Relaxed structures from a DFT study of cyclo[CH2CH2CHCHCH] adsorbed on Rh(211)

They can include metastable forms and reference structures, such as a clean host or a free molecule. Learned potentials proposed many of the starting structures, and made any amorphous part.

A slab (C5H7Rh72), relaxed in rev-vdW-DF2 with the first 36 atoms held:
84
Lattice="10.4379 0 0 -2.0876 10.227 0 0 0 25" pbc="T T F"
Rh 9.394 0.852 6
Rh 7.307 2.557 6
Rh 5.219 4.261 6
Rh 3.131 5.966 6
Rh 1.044 7.67 6
Rh -1.044 9.375 6
Rh 3.479 0 6.778
Rh 1.392 1.704 6.778
Rh -0.696 3.409 6.778
Rh 7.654 5.114 6.778
Rh 5.567 6.818 6.778
Rh 3.479 8.523 6.778
Rh 5.915 0.852 7.556
Rh 3.827 2.557 7.556
Rh 1.74 4.261 7.556
Rh -0.348 5.966 7.556
Rh 8.002 7.67 7.556
Rh 5.915 9.375 7.556
Rh 0 0 8.334
Rh 8.35 1.704 8.334
Rh 6.263 3.409 8.334
Rh 4.175 5.114 8.334
Rh 2.088 6.818 8.334
Rh 0 8.523 8.334
Rh 2.436 0.852 9.112
Rh 0.348 2.557 9.112
Rh 8.698 4.261 9.112
Rh 6.611 5.966 9.112
Rh 4.523 7.67 9.112
Rh 2.436 9.375 9.112
Rh 6.959 0 9.89
Rh 4.871 1.704 9.89
Rh 2.783 3.409 9.89
Rh 0.696 5.114 9.89
Rh -1.392 6.818 9.89
Rh 6.959 8.523 9.89
Rh 9.384 0.839 10.658
Rh 7.295 2.542 10.654
Rh 5.209 4.242 10.656
Rh 3.12 5.952 10.656
Rh 1.027 7.657 10.656
Rh -1.056 9.361 10.655
Rh 1.373 1.683 11.398
Rh 9.726 3.386 11.398
Rh 7.641 5.09 11.396
Rh 5.55 6.793 11.394
Rh 3.458 8.501 11.394
Rh 1.371 10.209 11.397
Rh 5.909 0.855 12.179
Rh 3.812 2.571 12.209
Rh 1.746 4.268 12.189
Rh -0.331 5.956 12.207
Rh 8.006 7.665 12.179
Rh 5.913 9.373 12.173
Rh 8.345 1.7 13.042
Rh 6.262 3.41 13.04
Rh 4.177 5.112 13.025
Rh 2.086 6.818 13.027
Rh 0.001 8.522 13.04
Rh 8.348 10.222 13.043
Rh 2.43 0.829 13.699
Rh 0.327 2.531 13.684
Rh 8.676 4.25 13.698
Rh 6.6 5.958 13.692
Rh 4.52 7.665 13.689
Rh 2.43 9.363 13.693
Rh 4.851 1.648 14.414
Rh 8.995 6.787 14.414
Rh 6.919 8.48 14.415
Rh 4.837 10.179 14.415
Rh 2.756 3.356 14.475
Rh 0.643 5.065 14.47
H 4.319 5.656 15.902
H 2.438 7.122 15.997
C 1.609 4.026 16.472
C 3.049 3.958 16.477
C 1.157 5.4 16.482
H 0.964 3.183 16.723
C 3.602 5.363 16.689
C 2.364 6.299 16.728
H 3.552 3.109 16.953
H 0.206 5.646 16.967
H 4.159 5.398 17.64
H 2.261 6.773 17.72

A slab (C5H7Rh72), relaxed in rev-vdW-DF2 with the first 36 atoms held:
84
Lattice="10.4379 0 0 -2.0876 10.227 0 0 0 25" pbc="T T F"
Rh 9.394 0.852 6
Rh 7.307 2.557 6
Rh 5.219 4.261 6
Rh 3.131 5.966 6
Rh 1.044 7.67 6
Rh -1.044 9.375 6
Rh 3.479 0 6.778
Rh 1.392 1.704 6.778
Rh -0.696 3.409 6.778
Rh 7.654 5.114 6.778
Rh 5.567 6.818 6.778
Rh 3.479 8.523 6.778
Rh 5.915 0.852 7.556
Rh 3.827 2.557 7.556
Rh 1.74 4.261 7.556
Rh -0.348 5.966 7.556
Rh 8.002 7.67 7.556
Rh 5.915 9.375 7.556
Rh 0 0 8.334
Rh 8.35 1.704 8.334
Rh 6.263 3.409 8.334
Rh 4.175 5.114 8.334
Rh 2.088 6.818 8.334
Rh 0 8.523 8.334
Rh 2.436 0.852 9.112
Rh 0.348 2.557 9.112
Rh 8.698 4.261 9.112
Rh 6.611 5.966 9.112
Rh 4.523 7.67 9.112
Rh 2.436 9.375 9.112
Rh 6.959 0 9.89
Rh 4.871 1.704 9.89
Rh 2.783 3.409 9.89
Rh 0.696 5.114 9.89
Rh -1.392 6.818 9.89
Rh 6.959 8.523 9.89
Rh 9.378 0.839 10.66
Rh 7.294 2.543 10.657
Rh 5.208 4.249 10.658
Rh 3.12 5.951 10.656
Rh 1.034 7.654 10.654
Rh -1.056 9.361 10.658
Rh 1.372 1.685 11.395
Rh 9.72 3.389 11.399
Rh 7.636 5.095 11.399
Rh 5.546 6.798 11.398
Rh 3.465 8.498 11.399
Rh 1.373 10.2 11.397
Rh 5.921 0.846 12.184
Rh 3.827 2.556 12.176
Rh 1.733 4.262 12.179
Rh -0.349 5.972 12.183
Rh 8 7.676 12.183
Rh 5.928 9.356 12.208
Rh 0.006 0.005 13.028
Rh 8.35 1.705 13.044
Rh 6.261 3.409 13.043
Rh 4.174 5.112 13.046
Rh 2.077 6.815 13.038
Rh -0.007 8.515 13.036
Rh 2.428 0.846 13.692
Rh 0.341 2.545 13.695
Rh 8.692 4.258 13.698
Rh 6.594 5.957 13.691
Rh 4.497 7.657 13.695
Rh 2.42 9.365 13.695
Rh 4.829 1.663 14.415
Rh 2.748 3.363 14.415
Rh 0.67 5.06 14.415
Rh 4.811 10.189 14.413
Rh 8.993 6.769 14.466
Rh 6.934 8.514 14.485
H -1.695 9.578 16.202
C 8.24 8.614 16.313
H 5.985 6.441 16.507
C -1.471 7.36 16.473
C 6.861 8.446 16.633
H -0.408 7.414 16.743
H 8.102 5.378 16.957
H 6.242 9.278 16.977
C 6.635 7.038 17.171
C 8.057 6.428 17.28
H 6.128 7.071 18.15
H 8.397 6.451 18.332

A slab (C5H7Rh72), relaxed in rev-vdW-DF2 with the first 36 atoms held:
84
Lattice="10.4379 0 0 -2.0876 10.227 0 0 0 25" pbc="T T F"
Rh 9.394 0.852 6
Rh 7.307 2.557 6
Rh 5.219 4.261 6
Rh 3.131 5.966 6
Rh 1.044 7.67 6
Rh -1.044 9.375 6
Rh 3.479 0 6.778
Rh 1.392 1.704 6.778
Rh -0.696 3.409 6.778
Rh 7.654 5.114 6.778
Rh 5.567 6.818 6.778
Rh 3.479 8.523 6.778
Rh 5.915 0.852 7.556
Rh 3.827 2.557 7.556
Rh 1.74 4.261 7.556
Rh -0.348 5.966 7.556
Rh 8.002 7.67 7.556
Rh 5.915 9.375 7.556
Rh 0 0 8.334
Rh 8.35 1.704 8.334
Rh 6.263 3.409 8.334
Rh 4.175 5.114 8.334
Rh 2.088 6.818 8.334
Rh 0 8.523 8.334
Rh 2.436 0.852 9.112
Rh 0.348 2.557 9.112
Rh 8.698 4.261 9.112
Rh 6.611 5.966 9.112
Rh 4.523 7.67 9.112
Rh 2.436 9.375 9.112
Rh 6.959 0 9.89
Rh 4.871 1.704 9.89
Rh 2.783 3.409 9.89
Rh 0.696 5.114 9.89
Rh -1.392 6.818 9.89
Rh 6.959 8.523 9.89
Rh 9.381 0.841 10.652
Rh 7.292 2.541 10.654
Rh 5.207 4.246 10.656
Rh 3.119 5.951 10.656
Rh 1.031 7.652 10.654
Rh -1.052 9.359 10.652
Rh 1.379 1.689 11.39
Rh 9.72 3.391 11.396
Rh 7.632 5.093 11.397
Rh 5.549 6.795 11.399
Rh 3.464 8.496 11.397
Rh 1.378 10.202 11.396
Rh 5.933 0.834 12.199
Rh 3.831 2.554 12.179
Rh 1.736 4.265 12.18
Rh -0.37 5.98 12.199
Rh 7.99 7.68 12.201
Rh 5.927 9.364 12.201
Rh 0.013 0.016 12.997
Rh 8.359 1.704 13.031
Rh 6.262 3.399 13.04
Rh 4.173 5.111 13.045
Rh 2.078 6.815 13.04
Rh -0.002 8.531 13.031
Rh 2.431 0.848 13.692
Rh 0.344 2.551 13.692
Rh 8.688 4.242 13.696
Rh 6.601 5.926 13.685
Rh 4.487 7.653 13.685
Rh 2.419 9.361 13.696
Rh 4.834 1.658 14.414
Rh 2.748 3.365 14.417
Rh 0.658 5.068 14.414
Rh 9.041 6.771 14.455
Rh 6.929 8.487 14.467
Rh 4.826 10.211 14.452
H 9.735 0.993 15.994
H -0.945 9.71 15.989
C 8.094 8.054 16.345
C 6.3 9.523 16.356
C 6.661 8.134 16.5
H 8.62 7.115 16.621
H 5.279 9.855 16.633
C 9.592 0.161 16.704
H 5.988 7.31 16.74
C -1.731 9.402 16.699
H 9.448 0.612 17.702
H -1.258 9.343 17.696

A slab (C5H7Rh72), relaxed in rev-vdW-DF2 with the first 36 atoms held:
84
Lattice="10.4379 0 0 -2.0876 10.227 0 0 0 25" pbc="T T F"
Rh 9.394 0.852 6
Rh 7.307 2.557 6
Rh 5.219 4.261 6
Rh 3.131 5.966 6
Rh 1.044 7.67 6
Rh -1.044 9.375 6
Rh 3.479 0 6.778
Rh 1.392 1.704 6.778
Rh -0.696 3.409 6.778
Rh 7.654 5.114 6.778
Rh 5.567 6.818 6.778
Rh 3.479 8.523 6.778
Rh 5.915 0.852 7.556
Rh 3.827 2.557 7.556
Rh 1.74 4.261 7.556
Rh -0.348 5.966 7.556
Rh 8.002 7.67 7.556
Rh 5.915 9.375 7.556
Rh 0 0 8.334
Rh 8.35 1.704 8.334
Rh 6.263 3.409 8.334
Rh 4.175 5.114 8.334
Rh 2.088 6.818 8.334
Rh 0 8.523 8.334
Rh 2.436 0.852 9.112
Rh 0.348 2.557 9.112
Rh 8.698 4.261 9.112
Rh 6.611 5.966 9.112
Rh 4.523 7.67 9.112
Rh 2.436 9.375 9.112
Rh 6.959 0 9.89
Rh 4.871 1.704 9.89
Rh 2.783 3.409 9.89
Rh 0.696 5.114 9.89
Rh -1.392 6.818 9.89
Rh 6.959 8.523 9.89
Rh 9.385 0.834 10.659
Rh 7.295 2.542 10.657
Rh 5.205 4.249 10.654
Rh 3.119 5.952 10.656
Rh 1.034 7.657 10.658
Rh -1.055 9.36 10.657
Rh 1.377 1.679 11.399
Rh 9.727 3.386 11.395
Rh 7.633 5.09 11.397
Rh 5.546 6.799 11.399
Rh 3.464 8.499 11.398
Rh 1.378 10.206 11.399
Rh 5.921 0.851 12.183
Rh 3.834 2.557 12.184
Rh 1.742 4.255 12.179
Rh -0.348 5.966 12.176
Rh 7.996 7.675 12.184
Rh 5.894 9.384 12.208
Rh 0.001 0 13.044
Rh 8.355 1.711 13.027
Rh 6.257 3.402 13.035
Rh 4.175 5.103 13.038
Rh 2.087 6.818 13.046
Rh 0.001 8.521 13.043
Rh 2.434 0.846 13.699
Rh 0.339 2.548 13.695
Rh 8.694 4.253 13.692
Rh 6.605 5.949 13.695
Rh 4.516 7.644 13.696
Rh 2.432 9.357 13.692
Rh 2.737 3.373 14.415
Rh 0.658 5.07 14.415
Rh 9.014 6.769 14.415
Rh 6.934 8.456 14.413
Rh 4.836 1.644 14.467
Rh 4.872 10.205 14.486
H 7.655 1.994 16.166
C 6.817 1.306 16.297
C 5.442 1.762 16.466
H 3.074 8.875 16.561
C 4.852 10.154 16.635
H 5.28 2.817 16.726
H 3.686 0.508 16.969
H 5.799 9.725 16.973
C 3.529 9.651 17.2
C 4.722 0.69 17.29
H 3.681 9.189 18.189
H 4.671 1.042 18.337
